Relaxed structures from a DFT study of In on Si's site at the 90° Shockley partial in Si (Fd-3m)

They can include metastable forms and reference structures, such as a clean host or a free molecule. Learned potentials proposed many of the starting structures, and made any amorphous part.

The defect in the dipole's cell (InSi575, net moment 1 μB), relaxed in r2SCAN:
576
Lattice="18.8433 -18.9121 -0.0004 21.0148 18.9121 -0.0003 0 0 15.3992" pbc="T T T"
Si 16.452 -12.986 0.047
Si 23.08 -12.993 0.043
Si 18.668 -12.201 0.039
Si 25.254 -12.162 0.036
Si 11.928 -9.84 0.032
Si 14.168 -9.042 -0.001
Si 7.473 -6.65 0.05
Si 9.704 -5.783 0.045
Si 26.255 9.061 0
Si 28.493 9.863 0.031
Si 15.165 12.158 0.032
Si 21.749 12.213 0.035
Si 17.333 13.005 0.035
Si 23.965 13 0.045
Si 21.003 -16.151 0.099
Si 16.551 -15.347 0.09
Si 9.694 -3.368 0.066
Si 31.763 -2.872 0.108
Si 5.062 -2.746 0.105
Si 35.352 2.765 0.101
Si 8.647 2.895 0.126
Si 30.712 3.411 0.085
Si 4.337 3.567 0.099
Si 30.708 5.82 0.055
Si 32.946 6.674 0.051
Si 17.226 15.36 0.085
Si 23.865 15.36 0.087
Si 19.407 16.162 0.091
Si 37.925 -0.395 0.174
Si 2.474 0.403 0.187
Si 35.654 0.403 0.228
Si 4.733 -0.391 0.257
Si 9.091 0.618 0.531
Si 31.303 -0.604 0.588
Si 11.361 0.627 1.421
Si 29.036 -0.618 1.474
Si 15.747 -0.395 1.689
Si 24.647 0.409 1.728
Si 26.365 -5.931 1.848
Si 26.422 -3.594 1.815
Si 13.148 -3.47 1.822
Si 19.896 -3.542 1.83
Si 28.635 -2.907 1.799
Si 15.449 -2.74 1.818
Si 22.13 -2.737 1.823
Si 22.395 -0.387 1.771
Si 18.01 0.393 1.753
Si 18.289 2.741 1.813
Si 24.967 2.754 1.83
Si 11.776 2.908 1.782
Si 20.525 3.55 1.827
Si 27.266 3.496 1.842
Si 13.992 3.593 1.801
Si 14.054 5.931 1.841
Si 15.292 -9.834 1.928
Si 21.944 -9.846 1.917
Si 28.519 -9.802 1.865
Si 17.524 -9.053 1.917
Si 24.14 -9.041 1.908
Si 30.736 -6.794 1.862
Si 17.556 -6.69 1.875
Si 24.16 -6.698 1.869
Si 19.789 -5.901 1.868
Si 13.084 -5.849 1.878
Si 20.632 5.909 1.865
Si 27.334 5.875 1.889
Si 16.26 6.698 1.864
Si 22.865 6.701 1.876
Si 9.686 6.794 1.859
Si 16.282 9.041 1.904
Si 22.897 9.064 1.915
Si 11.903 9.803 1.865
Si 25.128 9.85 1.929
Si 18.475 9.854 1.913
Si 17.692 -16.14 2.02
Si 19.89 -15.349 2.016
Si 13.088 -13.011 1.98
Si 19.784 -12.993 1.969
Si 15.316 -12.205 1.966
Si 21.981 -12.2 1.962
Si 10.812 -9.017 1.958
Si 10.825 -6.613 1.959
Si 32.913 -5.981 1.957
Si 6.315 -5.882 1.979
Si 32.847 -3.647 2.018
Si 6.241 -3.511 2.016
Si 34.978 -2.756 2.025
Si 8.463 -2.647 2.026
Si 31.954 2.664 2.033
Si 5.437 2.768 2.034
Si 34.175 3.528 2.015
Si 7.566 3.659 2.038
Si 7.507 5.99 1.967
Si 29.59 6.647 1.968
Si 29.606 9.048 1.962
Si 18.436 12.21 1.954
Si 25.104 12.221 1.964
Si 20.634 13.004 1.965
Si 20.526 15.36 2.009
Si 22.724 16.153 2.018
Si 1.4 -0.4 2.102
Si 39.001 0.41 2.095
Si 34.608 -0.409 2.192
Si 5.806 0.422 2.204
Si 8.085 -0.31 2.388
Si 32.329 0.327 2.421
Si 12.375 -0.304 3.417
Si 28.038 0.318 3.46
Si 25.745 -0.397 3.613
Si 14.671 0.405 3.59
Si 29.647 -3.752 3.743
Si 25.419 -2.741 3.73
Si 12.024 -2.644 3.739
Si 19.078 -0.399 3.691
Si 21.33 0.411 3.7
Si 14.999 2.747 3.718
Si 17.223 3.533 3.742
Si 10.773 3.755 3.733
Si 18.637 -9.84 3.846
Si 25.224 -9.827 3.837
Si 27.421 -9.054 3.792
Si 14.167 -9.043 3.848
Si 20.852 -9.049 3.837
Si 14.196 -6.663 3.807
Si 20.882 -6.69 3.797
Si 27.423 -6.734 3.775
Si 29.642 -6.057 3.775
Si 16.45 -5.9 3.795
Si 23.097 -5.888 3.789
Si 16.55 -3.537 3.75
Si 23.198 -3.532 3.751
Si 18.811 -2.75 3.751
Si 28.397 2.662 3.753
Si 21.607 2.762 3.753
Si 23.868 3.552 3.76
Si 17.328 5.888 3.781
Si 23.969 5.915 3.8
Si 10.779 6.06 3.772
Si 12.999 6.735 3.771
Si 19.54 6.698 3.794
Si 26.222 6.684 3.817
Si 13.002 9.055 3.791
Si 19.571 9.057 3.832
Si 15.198 9.832 3.83
Si 21.786 9.851 3.845
Si 21.007 -16.15 3.947
Si 16.554 -15.345 3.937
Si 16.455 -12.985 3.895
Si 23.082 -12.992 3.892
Si 18.67 -12.2 3.887
Si 25.255 -12.16 3.885
Si 11.928 -9.842 3.881
Si 7.471 -6.645 3.9
Si 9.703 -5.781 3.895
Si 9.693 -3.366 3.916
Si 35.357 2.762 3.95
Si 30.727 3.389 3.921
Si 4.34 3.568 3.948
Si 30.716 5.806 3.898
Si 32.948 6.672 3.899
Si 26.252 9.065 3.852
Si 28.489 9.872 3.883
Si 15.167 12.167 3.875
Si 21.752 12.211 3.883
Si 17.339 13.002 3.886
Si 23.967 12.999 3.894
Si 17.238 15.355 3.939
Si 23.867 15.359 3.935
Si 19.415 16.163 3.943
Si 31.774 -2.889 3.964
Si 5.064 -2.746 3.953
Si 37.944 -0.391 4.031
Si 2.484 0.405 4.028
Si 8.646 2.895 3.976
Si 4.739 -0.391 4.102
Si 35.685 0.404 4.089
Si 31.328 -0.614 4.388
Si 9.088 0.617 4.381
Si 29.066 -0.619 5.303
Si 11.359 0.627 5.271
Si 15.744 -0.395 5.543
Si 28.646 -2.903 5.644
Si 22.418 -0.386 5.613
Si 18.007 0.395 5.61
Si 24.681 0.406 5.563
Si 11.776 2.907 5.632
Si 28.52 -9.802 5.714
Si 30.738 -6.792 5.709
Si 17.558 -6.689 5.724
Si 24.163 -6.695 5.717
Si 19.791 -5.899 5.717
Si 26.369 -5.927 5.696
Si 13.083 -5.849 5.727
Si 26.431 -3.589 5.66
Si 13.147 -3.47 5.672
Si 19.899 -3.54 5.679
Si 15.448 -2.739 5.669
Si 22.135 -2.735 5.671
Si 18.287 2.743 5.667
Si 24.975 2.753 5.677
Si 27.276 3.487 5.686
Si 13.991 3.593 5.651
Si 20.522 3.551 5.682
Si 14.054 5.93 5.691
Si 20.631 5.91 5.718
Si 27.339 5.869 5.735
Si 16.262 6.693 5.709
Si 22.863 6.702 5.73
Si 9.685 6.795 5.709
Si 16.285 9.034 5.744
Si 11.904 9.804 5.714
Si 13.092 -13.01 5.828
Si 19.787 -12.99 5.818
Si 15.319 -12.203 5.814
Si 21.985 -12.197 5.811
Si 15.294 -9.833 5.777
Si 21.947 -9.843 5.766
Si 17.525 -9.051 5.766
Si 10.813 -9.016 5.806
Si 24.142 -9.039 5.757
Si 10.825 -6.613 5.808
Si 32.918 -5.988 5.806
Si 6.313 -5.88 5.831
Si 7.506 5.99 5.816
Si 29.593 6.647 5.806
Si 29.606 9.049 5.806
Si 22.896 9.066 5.768
Si 18.478 9.851 5.761
Si 25.127 9.851 5.782
Si 18.442 12.206 5.803
Si 25.102 12.222 5.817
Si 20.639 13.001 5.813
Si 17.699 -16.137 5.866
Si 19.895 -15.345 5.864
Si 32.86 -3.655 5.871
Si 6.239 -3.509 5.868
Si 34.987 -2.758 5.874
Si 8.462 -2.646 5.877
Si 1.423 -0.398 5.946
Si 39.04 0.417 5.934
Si 31.961 2.66 5.875
Si 5.436 2.768 5.885
Si 34.182 3.53 5.862
Si 7.565 3.658 5.888
Si 20.535 15.357 5.857
Si 22.731 16.153 5.867
Si 34.625 -0.408 6.04
Si 5.799 0.422 6.056
Si 8.081 -0.31 6.24
Si 32.339 0.318 6.228
Si 12.373 -0.304 7.268
Si 28.066 0.314 7.306
Si 14.667 0.406 7.441
Si 19.09 -0.399 7.54
Si 25.767 -0.397 7.458
Si 21.348 0.409 7.546
Si 27.422 -9.053 7.641
Si 20.885 -6.688 7.646
Si 27.426 -6.732 7.623
Si 29.645 -6.056 7.623
Si 16.453 -5.898 7.644
Si 23.099 -5.886 7.637
Si 29.654 -3.75 7.59
Si 16.552 -3.536 7.6
Si 23.204 -3.529 7.598
Si 18.815 -2.749 7.6
Si 25.426 -2.74 7.577
Si 12.023 -2.644 7.589
Si 14.998 2.748 7.569
Si 28.407 2.662 7.601
Si 21.613 2.76 7.602
Si 17.22 3.538 7.594
Si 23.875 3.547 7.609
Si 10.772 3.754 7.583
Si 17.324 5.894 7.634
Si 23.973 5.911 7.65
Si 10.778 6.058 7.621
Si 12.997 6.735 7.62
Si 19.538 6.7 7.646
Si 13 9.055 7.64
Si 16.461 -12.979 7.743
Si 23.081 -12.992 7.743
Si 18.675 -12.196 7.736
Si 25.254 -12.161 7.735
Si 11.931 -9.837 7.729
Si 18.64 -9.836 7.695
Si 25.225 -9.827 7.686
Si 14.17 -9.039 7.697
Si 20.854 -9.046 7.686
Si 14.198 -6.66 7.656
Si 9.703 -5.782 7.745
Si 30.731 3.416 7.749
Si 30.718 5.822 7.738
Si 26.227 6.678 7.665
Si 32.953 6.679 7.746
Si 19.569 9.059 7.685
Si 26.254 9.06 7.702
Si 15.204 9.812 7.672
Si 21.783 9.853 7.697
Si 28.492 9.865 7.732
Si 15.179 12.139 7.711
Si 21.75 12.213 7.737
Si 17.343 12.997 7.733
Si 23.965 13.001 7.747
Si 21.004 -16.15 7.799
Si 16.563 -15.338 7.784
Si 7.471 -6.649 7.75
Si 9.692 -3.367 7.766
Si 31.786 -2.893 7.809
Si 5.062 -2.745 7.806
Si 35.371 2.77 7.793
Si 8.645 2.895 7.826
Si 4.338 3.567 7.799
Si 17.246 15.35 7.786
Si 23.865 15.361 7.789
Si 19.422 16.16 7.788
Si 37.983 -0.39 7.859
Si 2.475 0.404 7.889
Si 35.75 0.418 7.902
Si 4.733 -0.391 7.959
Si 31.358 -0.612 8.211
Si 9.087 0.617 8.231
Si 11.357 0.627 9.122
Si 29.102 -0.628 9.152
Si 15.746 -0.395 9.39
Si 24.703 0.402 9.413
Si 26.368 -5.93 9.544
Si 26.435 -3.591 9.506
Si 13.148 -3.47 9.522
Si 19.904 -3.538 9.528
Si 28.65 -2.908 9.494
Si 15.449 -2.739 9.518
Si 22.141 -2.734 9.52
Si 22.432 -0.387 9.465
Si 18.009 0.395 9.455
Si 18.288 2.744 9.515
Si 24.984 2.75 9.527
Si 11.775 2.908 9.482
Si 27.285 3.48 9.537
Si 13.99 3.594 9.501
Si 20.524 3.551 9.529
Si 14.052 5.932 9.541
Si 15.301 -9.822 9.626
Si 21.945 -9.845 9.616
Si 28.517 -9.805 9.563
Si 17.531 -9.044 9.615
Si 24.141 -9.041 9.606
Si 30.733 -6.791 9.562
Si 17.562 -6.684 9.574
Si 24.163 -6.696 9.566
Si 32.93 -6.027 9.635
Si 19.795 -5.896 9.567
Si 13.084 -5.849 9.577
Si 20.631 5.91 9.567
Si 27.344 5.864 9.586
Si 16.259 6.7 9.564
Si 22.864 6.701 9.578
Si 9.684 6.792 9.558
Si 16.28 9.044 9.603
Si 22.897 9.065 9.617
Si 11.9 9.805 9.564
Si 18.475 9.854 9.615
Si 25.128 9.85 9.63
Si 17.691 -16.139 9.72
Si 19.889 -15.348 9.716
Si 13.108 -12.984 9.676
Si 19.784 -12.992 9.668
Si 15.331 -12.188 9.663
Si 21.982 -12.199 9.661
Si 10.814 -9.017 9.656
Si 10.825 -6.613 9.658
Si 6.314 -5.882 9.681
Si 32.88 -3.711 9.687
Si 6.24 -3.511 9.718
Si 34.985 -2.758 9.711
Si 8.462 -2.647 9.727
Si 31.988 2.726 9.683
Si 5.435 2.768 9.735
Si 34.203 3.565 9.704
Si 7.565 3.657 9.738
Si 7.505 5.988 9.666
Si 29.599 6.639 9.658
Si 29.609 9.043 9.657
Si 18.436 12.209 9.657
Si 25.103 12.221 9.666
Si 20.634 13.005 9.667
Si 20.527 15.362 9.712
Si 22.725 16.154 9.722
Si 1.403 -0.398 9.81
Si 34.695 -0.393 9.826
Si 39.008 0.412 9.804
Si 5.801 0.422 9.908
Si 32.487 0.425 9.917
Si 8.082 -0.31 10.091
Si 12.374 -0.304 11.117
Si 28.116 0.304 11.176
Si 25.791 -0.409 11.314
Si 14.669 0.405 11.289
Si 29.626 -3.773 11.447
Si 16.553 -3.536 11.449
Si 23.206 -3.532 11.448
Si 18.815 -2.749 11.448
Si 25.433 -2.749 11.429
Si 12.023 -2.644 11.439
Si 19.088 -0.399 11.385
Si 21.345 0.409 11.389
Si 14.998 2.748 11.417
Si 21.613 2.76 11.449
Si 17.221 3.537 11.443
Si 10.772 3.756 11.433
Si 18.638 -9.838 11.546
Si 25.216 -9.837 11.536
Si 27.411 -9.067 11.491
Si 14.171 -9.039 11.547
Si 20.853 -9.049 11.536
Si 27.407 -6.753 11.474
Si 14.198 -6.66 11.507
Si 20.884 -6.69 11.496
Si 29.619 -6.072 11.476
Si 16.453 -5.897 11.494
Si 23.099 -5.889 11.487
Si 28.425 2.658 11.452
Si 23.876 3.548 11.455
Si 17.325 5.893 11.484
Si 23.973 5.912 11.497
Si 10.778 6.06 11.472
Si 12.997 6.738 11.47
Si 19.538 6.7 11.495
Si 26.227 6.679 11.511
Si 12.999 9.058 11.491
Si 19.569 9.059 11.534
Si 26.255 9.061 11.55
Si 15.197 9.831 11.534
Si 21.784 9.852 11.546
Si 21.002 -16.153 11.649
Si 16.552 -15.343 11.637
Si 16.455 -12.982 11.595
Si 23.077 -12.997 11.593
Si 18.671 -12.199 11.588
Si 25.25 -12.168 11.585
Si 11.931 -9.836 11.58
Si 7.472 -6.65 11.6
Si 9.703 -5.783 11.595
Si 9.693 -3.368 11.616
Si 31.782 -3.023 11.598
Si 35.351 2.772 11.649
Si 30.753 3.392 11.603
Si 4.335 3.565 11.649
Si 30.727 5.807 11.591
Si 32.955 6.68 11.595
Si 28.493 9.864 11.581
Si 15.164 12.165 11.581
Si 21.749 12.213 11.586
Si 17.334 13.006 11.586
Si 23.965 13 11.596
Si 17.23 15.362 11.636
Si 23.865 15.36 11.639
Si 19.408 16.166 11.645
Si 5.062 -2.746 11.656
Si 37.927 -0.389 11.738
Si 2.476 0.403 11.74
Si 8.646 2.895 11.676
Si 4.733 -0.391 11.808
Si 35.662 0.412 11.788
In 31.341 -0.553 11.982
Si 9.088 0.618 12.081
Si 11.359 0.627 12.971
Si 28.948 -0.625 13.151
Si 15.746 -0.395 13.239
Si 22.424 -0.387 13.306
Si 18.009 0.395 13.303
Si 24.692 0.402 13.252
Si 11.776 2.908 13.332
Si 28.516 -9.804 13.414
Si 30.729 -6.794 13.41
Si 17.56 -6.687 13.424
Si 24.153 -6.706 13.419
Si 19.793 -5.899 13.416
Si 26.356 -5.945 13.397
Si 13.084 -5.849 13.427
Si 26.417 -3.612 13.366
Si 13.148 -3.47 13.372
Si 19.902 -3.54 13.377
Si 28.624 -2.922 13.357
Si 15.45 -2.739 13.367
Si 22.14 -2.736 13.368
Si 18.288 2.743 13.364
Si 24.982 2.75 13.372
Si 27.282 3.486 13.378
Si 13.991 3.594 13.35
Si 20.524 3.55 13.377
Si 14.053 5.932 13.39
Si 20.632 5.91 13.415
Si 27.342 5.867 13.431
Si 16.259 6.7 13.413
Si 22.865 6.701 13.426
Si 9.684 6.793 13.409
Si 11.9 9.803 13.415
Si 13.095 -12.994 13.528
Si 19.782 -12.994 13.519
Si 15.322 -12.197 13.515
Si 21.98 -12.203 13.512
Si 15.296 -9.828 13.477
Si 21.941 -9.85 13.467
Si 10.814 -9.018 13.507
Si 17.528 -9.049 13.466
Si 24.136 -9.048 13.457
Si 10.826 -6.614 13.508
Si 32.91 -5.991 13.517
Si 6.315 -5.883 13.53
Si 7.505 5.988 13.516
Si 29.599 6.637 13.506
Si 16.28 9.043 13.453
Si 29.609 9.041 13.506
Si 22.897 9.065 13.465
Si 25.128 9.85 13.479
Si 18.474 9.856 13.463
Si 18.434 12.211 13.505
Si 25.103 12.221 13.515
Si 20.633 13.004 13.515
Si 17.688 -16.139 13.571
Si 19.887 -15.349 13.566
Si 32.837 -3.661 13.568
Si 6.241 -3.511 13.567
Si 34.96 -2.754 13.568
Si 8.462 -2.647 13.577
Si 31.959 2.723 13.602
Si 5.435 2.767 13.585
Si 34.188 3.55 13.568
Si 7.565 3.657 13.589
Si 20.525 15.36 13.56
Si 22.724 16.153 13.57
Si 1.402 -0.399 13.656
Si 34.555 -0.41 13.723
Si 39.007 0.412 13.652
Si 5.801 0.421 13.757
Si 8.082 -0.31 13.94
Si 32.317 0.448 14.12
Si 12.376 -0.304 14.966
Si 27.966 0.336 15.063
Si 14.67 0.405 15.139
Si 19.087 -0.4 15.233
Si 25.701 -0.403 15.189
Si 21.344 0.408 15.237
Si 27.42 -9.055 15.343
Si 20.879 -6.693 15.347
Si 27.421 -6.735 15.326
Si 29.642 -6.059 15.328
Si 16.452 -5.899 15.344
Si 23.093 -5.893 15.339
Si 29.641 -3.755 15.3
Si 16.552 -3.537 15.298
Si 23.193 -3.537 15.301
Si 18.815 -2.751 15.297
Si 25.414 -2.752 15.281
Si 12.024 -2.644 15.288
Si 14.999 2.748 15.267
Si 28.384 2.674 15.311
Si 21.613 2.76 15.298
Si 17.222 3.537 15.292
Si 23.875 3.548 15.302
Si 10.773 3.755 15.283
Si 17.325 5.893 15.333
Si 23.973 5.912 15.346
Si 10.779 6.059 15.321
Si 12.998 6.735 15.32
Si 19.539 6.7 15.344
Si 13 9.055 15.341
Si 18.635 -9.841 15.396
Si 25.223 -9.829 15.387
Si 20.85 -9.051 15.387
Si 14.197 -6.662 15.357
Si 26.227 6.68 15.36
Si 19.569 9.059 15.382
Si 15.198 9.826 15.384
Si 21.784 9.852 15.395
